Relaxed structures from a DFT study of cleavage through a sheet of interstitial H in the (111) plane of Cu (Fm-3m); 4.52 H per nm² or 1 per 4 primitive cells of the plane, neutral cell, cut between atomic planes 2.06 Å apart

They can include metastable forms, forms that only their symmetry keeps from distorting, and reference structures, such as a clean host or a free molecule. Many lattices were held, and may come from another functional. Learned potentials proposed many of the starting structures, and made any amorphous part.

A slab (28 Cu and 1 H atoms), relaxed in r2SCAN with the first 4 atoms held:
29
Lattice="5.0534 0 0 2.5267 4.3764 0 0 0 24.9" pbc="T T F"
Cu 1.264 0.729 12.439
Cu 3.791 0.729 12.439
Cu 2.527 2.917 12.439
Cu 5.054 2.917 12.439
Cu 1.264 0.73 6.292
Cu 3.791 0.729 6.286
Cu 2.527 2.917 6.292
Cu 5.054 2.917 6.292
Cu 2.528 1.458 8.333
Cu 5.053 1.458 8.333
Cu 3.791 3.647 8.333
Cu 6.317 3.648 8.333
Cu 1.264 2.188 10.381
Cu 3.791 2.188 10.384
Cu 2.528 4.376 10.384
Cu 5.053 4.376 10.384
Cu 2.533 1.455 14.497
Cu 5.048 1.455 14.497
Cu 3.791 3.647 14.501
Cu 6.317 3.653 14.497
Cu 1.264 2.188 16.496
Cu 3.791 2.192 16.568
Cu 2.531 4.374 16.568
Cu 5.05 4.374 16.568
Cu 1.264 0.733 18.619
Cu 3.791 0.729 18.582
Cu 2.524 2.915 18.619
Cu 5.057 2.915 18.619
H 1.264 2.188 19.54

A slab (28 Cu and 1 H atoms), relaxed in r2SCAN with the first 4 atoms held:
29
Lattice="5.0534 0 0 2.5267 4.3764 0 0 0 24.9" pbc="T T F"
Cu 1.264 0.73 12.439
Cu 3.79 0.73 12.439
Cu 2.527 2.918 12.439
Cu 5.054 2.918 12.439
Cu 1.263 0.729 6.287
Cu 3.787 0.729 6.288
Cu 2.525 2.915 6.288
Cu 5.052 2.917 6.291
Cu 2.525 1.458 8.331
Cu 5.052 1.457 8.332
Cu 3.787 3.647 8.332
Cu 6.316 3.647 8.332
Cu 0 0 10.387
Cu 2.526 0 10.382
Cu 1.263 2.188 10.382
Cu 3.789 2.188 10.382
Cu 2.527 1.459 14.503
Cu 5.054 1.452 14.496
Cu 3.785 3.651 14.496
Cu 6.324 3.651 14.497
Cu 3.793 2.19 16.527
Cu 6.316 2.19 16.529
Cu 5.054 4.375 16.529
Cu 0.002 0.001 16.613
Cu 5.054 2.918 18.545
Cu 1.268 0.732 18.63
Cu 3.792 0.731 18.628
Cu 2.528 2.919 18.628
H 2.535 1.464 19.542

A periodic cell of the crystal with a sheet of the guest (Cu28H), relaxed in r2SCAN with its height free:
{"group": "R3m", "cell": {"a": 5.053, "c": 43.662}, "sites": [["Cu", "3a", 0, 0, 0.0458], ["Cu", "3a", 0, 0, 0.1894], ["Cu", "3a", 0, 0, 0.3323], ["Cu", "3a", 0, 0, 0.4719], ["Cu", "3a", 0, 0, 0.618], ["Cu", "3a", 0, 0, 0.7604], ["Cu", "3a", 0, 0, 0.9045], ["Cu", "9b", 0.0005, 0.5002, 0.3321], ["Cu", "9b", 0.0015, 0.5007, 0.7597], ["Cu", "9b", 0.0016, 0.5008, 0.9042], ["Cu", "9b", 0.1668, 0.3336, 0.9516], ["Cu", "9b", 0.1669, 0.3338, 0.8077], ["Cu", "9b", 0.167, 0.334, 0.3793], ["Cu", "9b", 0.1731, 0.3462, 0.5235], ["H", "3a", 0, 0, 0.5094]]}

A periodic cell of the crystal with a sheet of the guest (Cu28H), relaxed in r2SCAN with its height free:
{"group": "C2", "cell": {"a": 8.753, "b": 5.053, "c": 14.818, "beta": 101.36}, "sites": [["Cu", "2a", 0, 0.3335, 0], ["Cu", "2a", 0, 0.8335, 0], ["Cu", "4c", 0.0356, 0.5834, 0.858], ["Cu", "4c", 0.0358, 0.0834, 0.8581], ["Cu", "4c", 0.0713, 0.3325, 0.7157], ["Cu", "4c", 0.0719, 0.8326, 0.7163], ["Cu", "4c", 0.109, 0.0864, 0.5733], ["Cu", "4c", 0.1093, 0.578, 0.5735], ["Cu", "4c", 0.1425, 0.3326, 0.4273], ["Cu", "4c", 0.1449, 0.8325, 0.4266], ["Cu", "4c", 0.1781, 0.0828, 0.2843], ["Cu", "4c", 0.1784, 0.5821, 0.2845], ["Cu", "4c", 0.2142, 0.3334, 0.142], ["Cu", "4c", 0.2143, 0.8333, 0.1421], ["Cu", "4c", 0.2498, 0.5834, 0.9999], ["H", "2b", 0, 0.8309, 0.5]]}
